Relaxed structures from a DFT study of N on O's site in amorphous InGaZnO4 of low density (5.53 g/cm³)

They can include metastable forms and reference structures, such as a clean host or a free molecule. Learned potentials proposed many of the starting structures, and made any amorphous part.

A periodic cell (Ga24In24NO95Zn24, charge -1), relaxed in HSE06:
168
Lattice="13.2654 0 0 0 13.2654 0 0 0 13.2654" pbc="T T T"
In 7.632 1.762 0.084
O 11.379 2.998 0.227
O 2.832 5.625 0.174
Ga 2.825 1.69 0.29
Zn 10.424 9.512 0.644
Zn 13.144 2.212 0.733
O 5.567 4.21 0.868
O 6.753 8.732 0.863
O 3.688 8.492 0.958
O 8.758 10.745 1.001
O 6.271 0.459 1.073
O 4.164 11.94 1.24
O 1.943 0.392 1.332
O 7.998 5.743 1.269
Zn 9.995 5.97 1.266
Ga 2.305 11.818 1.333
In 10.062 12.401 1.283
In 5.054 9.967 1.383
Zn 3.753 4.629 1.56
O 3.232 2.785 1.69
O 12.132 12.529 1.736
O 8.179 2.792 1.826
Ga 7.106 4.28 1.844
Ga 7.581 7.44 1.82
O 9.435 7.827 1.773
Zn 10.229 3.049 1.872
O 11.257 9.802 2.358
Ga 5.412 13.003 2.519
O 10.232 1.265 2.622
O 10.731 4.771 2.599
Zn 3.291 7.643 2.583
O 0.166 2.13 2.677
O 1.438 11.001 2.718
Zn 8.052 10.727 2.827
O 3.998 5.887 2.996
Zn 12.725 10.886 2.973
O 6.143 11.206 2.963
In 2.316 1.596 3.088
Ga 10.2 8.628 3.256
O 9.198 12.246 3.31
In 12.083 0.688 3.352
O 6.612 7.331 3.395
O 3.911 9.887 3.469
O 3.949 0.347 3.589
O 6.693 4.507 3.678
In 8.484 0.94 3.814
O 6.472 0.542 4.003
Ga 5.514 5.961 3.981
O 8.718 9.36 4.034
O 11.248 7.398 4.141
O 2.187 7.981 4.103
Ga 2.036 9.878 4.111
Ga 11.023 5.555 4.193
Zn 0.02 3.173 4.511
Ga 5.212 10.614 4.519
O 12.231 12.282 4.531
O 0.08 9.742 4.592
O 1.902 2.75 4.693
O 8.972 2.704 4.937
Zn 7.373 8.309 4.898
Zn 10.259 11.823 4.929
Ga 8.022 4.277 4.951
O 9.343 5.608 5.019
Ga 4.978 0.473 5.145
O 11.928 1.9 5.135
O 12.476 4.853 5.126
O 4.844 6.216 5.662
In 2.903 6.971 5.717
In 12.111 8.491 5.704
O 5.899 9.379 5.659
O 2.129 10.888 5.729
O 9.42 0.189 5.842
O 4.902 11.98 5.77
O 10.861 10.326 5.932
Ga 10.347 1.852 5.966
In 0.027 11.316 6.045
O 4.535 1.885 6.207
In 2.949 3.313 6.37
O 2.012 5.185 6.355
O 7.193 4.496 6.546
Ga 0.191 5.469 6.582
O 0.287 7.271 6.563
O 7.656 7.391 6.609
Ga 9.241 6.5 6.688
O 10.576 7.726 7.066
In 3.628 10.838 7.136
Zn 5.827 5.66 7.304
O 2.971 8.386 7.254
O 1.465 2.384 7.497
Zn 8.513 0.426 7.6
O 7.147 1.838 7.592
In 6.377 8.806 7.624
In 10.013 9.623 7.649
O 12.935 9.841 7.567
O 9.796 5.107 7.736
O 9.987 2.096 7.765
Ga 5.444 2.454 7.776
O 4.465 4.083 7.841
Zn 1.066 8.57 7.79
O 13.022 12.441 7.859
In 8.399 3.528 7.98
O 8.052 9.99 7.959
O 12.956 4.799 8.245
O 2.768 12.34 8.256
In 1.195 0.536 8.377
O 5.535 7.126 8.647
O 4.846 9.95 8.581
Ga 0.683 3.386 8.889
Ga 12.616 10.988 9.012
O 4.824 1.528 9.204
O 7.944 12.854 9.237
In 11.062 5.45 9.301
In 3.474 7.838 9.258
O 10.822 10.592 9.294
O 13.013 1.893 9.511
Zn 11.038 2.1 9.467
O 7.252 4.164 9.47
Zn 3.681 4.735 9.558
Zn 7.918 10.871 9.602
O 1.441 8.723 9.654
Zn 6.277 0.464 9.751
O 2.143 3.394 9.993
Ga 3.201 12.396 10.051
O 2.083 0.554 10.322
O 11.756 7.185 10.261
N 2.651 6.228 10.4
O 10.878 3.775 10.464
O 9.24 6.164 10.519
O 5.006 12.349 10.517
O 10.217 0.835 10.65
Zn 3.672 2.075 10.624
Zn 6.216 7.42 10.569
O 6.995 9.28 10.643
In 0.572 7.009 10.701
O 13.245 11.046 10.732
In 5.058 10.229 10.779
O 2.986 10.763 10.845
Ga 7.984 4.895 10.935
O 4.465 8.274 11.123
Ga 8.73 13.189 11.129
Zn 0.657 1.52 11.243
Zn 10.52 10.509 11.184
O 8.695 11.347 11.32
O 4.292 3.872 11.364
Ga 1.401 9.993 11.353
O 0.138 5.11 11.502
O 7.047 0.617 11.636
O 6.547 5.917 11.64
Ga 10.366 7.181 11.572
In 2.088 4.514 11.861
O 9.784 8.831 12.137
O 7.491 3.557 12.24
Zn 11.712 4.458 12.182
O 1.245 8.363 12.228
O 3.972 1.078 12.328
Zn 10.864 1.501 12.338
Ga 5.762 4.373 12.316
O 12.713 0.79 12.549
In 3.133 7.441 12.517
In 7.754 9.862 12.611
O 1.431 2.634 12.736
O 5.812 10.807 12.732
In 5.357 12.845 12.659
O 10.906 6.082 12.902
O 11.119 11.151 12.885
In 12.908 12.073 12.977
O 9.312 0.493 13.126
O 1.443 11.18 13.078
